Relaxed crystal structures

ReAlSi (I4mm), relaxed in HSE06:
{"group": "I4mm", "cell": {"a": 3.166, "c": 8.017}, "sites": [["Re", "2a", 0, 0, 0], ["Si", "2a", 0, 0, 0.3492], ["Al", "2a", 0, 0, 0.674]]}

AuAlO2 (R-3m), relaxed in HSE06:
{"group": "R-3m", "cell": {"a": 2.908, "c": 18.221}, "sites": [["Au", "3a", 0, 0, 0], ["Al", "3b", 0, 0, 0.5], ["O", "6c", 0, 0, 0.115]]}

Al4GeSiAs4 (R3m), relaxed in HSE06:
{"group": "R3m", "cell": {"a": 3.998, "c": 49.185}, "sites": [["Si", "3a", 0, 0, 0], ["As", "3a", 0, 0, 0.0487], ["Al", "3a", 0, 0, 0.399], ["As", "3a", 0, 0, 0.4488], ["Al", "3a", 0, 0, 0.7993], ["As", "3a", 0, 0, 0.849], ["Al", "3a", 0, 0, 0.1995], ["As", "3a", 0, 0, 0.2493], ["Al", "3a", 0, 0, 0.5998], ["Ge", "3a", 0, 0, 0.6509]]}

Al4GeSiAs4 (R3m), relaxed in HSE06:
{"group": "R3m", "cell": {"a": 3.999, "c": 98.158}, "sites": [["Si", "3a", 0, 0, 0], ["As", "3a", 0, 0, 0.0244], ["Al", "3a", 0, 0, 0.6996], ["As", "3a", 0, 0, 0.7245], ["Al", "3a", 0, 0, 0.3998], ["As", "3a", 0, 0, 0.4247], ["Al", "3a", 0, 0, 0.0999], ["As", "3a", 0, 0, 0.1248], ["Al", "3a", 0, 0, 0.8001], ["As", "3a", 0, 0, 0.825], ["Al", "3a", 0, 0, 0.5002], ["As", "3a", 0, 0, 0.5252], ["Al", "3a", 0, 0, 0.2004], ["As", "3a", 0, 0, 0.2253], ["Al", "3a", 0, 0, 0.9005], ["As", "3a", 0, 0, 0.9255], ["Al", "3a", 0, 0, 0.6008], ["Ge", "3a", 0, 0, 0.6263], ["Si", "3a", 0, 0, 0.3009], ["Ge", "3a", 0, 0, 0.3255]]}

MgAl2SiAs4 (I-42m), relaxed in HSE06:
{"group": "I-42m", "cell": {"a": 5.779, "c": 11.093}, "sites": [["Mg", "2a", 0, 0, 0], ["Si", "2b", 0, 0, 0.5], ["Al", "4d", 0, 0.5, 0.25], ["As", "8i", 0.2678, 0.2678, 0.1258]]}

Al4GeSiAs4 (P3m1), relaxed in HSE06:
{"group": "P3m1", "cell": {"a": 4, "c": 49.037}, "sites": [["Si", "1a", 0, 0, 0], ["As", "1a", 0, 0, 0.0489], ["Al", "1b", "1/3", "2/3", 0.0658], ["As", "1b", "1/3", "2/3", 0.1158], ["Al", "1c", "2/3", "1/3", 0.1329], ["As", "1c", "2/3", "1/3", 0.1828], ["Al", "1a", 0, 0, 0.1999], ["As", "1a", 0, 0, 0.2498], ["Al", "1b", "1/3", "2/3", 0.2669], ["As", "1b", "1/3", "2/3", 0.3169], ["Al", "1c", "2/3", "1/3", 0.334], ["As", "1c", "2/3", "1/3", 0.3839], ["Al", "1a", 0, 0, 0.401], ["As", "1a", 0, 0, 0.4509], ["Al", "1b", "1/3", "2/3", 0.468], ["As", "1b", "1/3", "2/3", 0.5179], ["Al", "1c", "2/3", "1/3", 0.535], ["As", "1c", "2/3", "1/3", 0.5849], ["Al", "1a", 0, 0, 0.602], ["As", "1a", 0, 0, 0.6519], ["Al", "1b", "1/3", "2/3", 0.669], ["As", "1b", "1/3", "2/3", 0.719], ["Al", "1c", "2/3", "1/3", 0.736], ["As", "1c", "2/3", "1/3", 0.786], ["Al", "1a", 0, 0, 0.8032], ["Ge", "1a", 0, 0, 0.8543], ["Si", "1b", "1/3", "2/3", 0.8702], ["Ge", "1b", "1/3", "2/3", 0.9194], ["Si", "1c", "2/3", "1/3", 0.9351], ["Ge", "1c", "2/3", "1/3", 0.9843]]}

Al4GeSiAs4 (Pmn21), relaxed in HSE06:
{"group": "Pmn2_1", "cell": {"a": 3.997, "b": 20.066, "c": 5.651}, "sites": [["Si", "2a", 0, 0.0474, 0], ["Al", "2a", 0, 0.2483, 0.0281], ["Al", "2a", 0, 0.4494, 0.0266], ["Al", "2a", 0, 0.6504, 0.0267], ["Al", "2a", 0, 0.8541, 0.0151], ["As", "2a", 0, 0.148, 0.7731], ["As", "2a", 0, 0.3487, 0.778], ["As", "2a", 0, 0.55, 0.778], ["As", "2a", 0, 0.7509, 0.7791], ["Ge", "2a", 0, 0.9518, 0.7433]]}
